Relaxed structures from a DFT study of the gas-phase abstraction ZnCl2 + SiCl3 → ZnCl + SiCl4

They can include metastable forms and fragments. Learned potentials proposed many of the starting structures.

The reactants' complex (5 Cl, 1 Si and 1 Zn atoms, doublet), relaxed in ωB97X-D3(BJ):
7
pbc="F F F"
Zn 1.532 0.46 0.73
Cl 0.212 1.925 1.545
Cl 3.234 -0.679 0.261
Cl 0.031 0.536 -1.675
Si -1.459 0.027 -0.334
Cl -2.978 -0.844 -1.372
Cl -0.574 -1.424 0.844
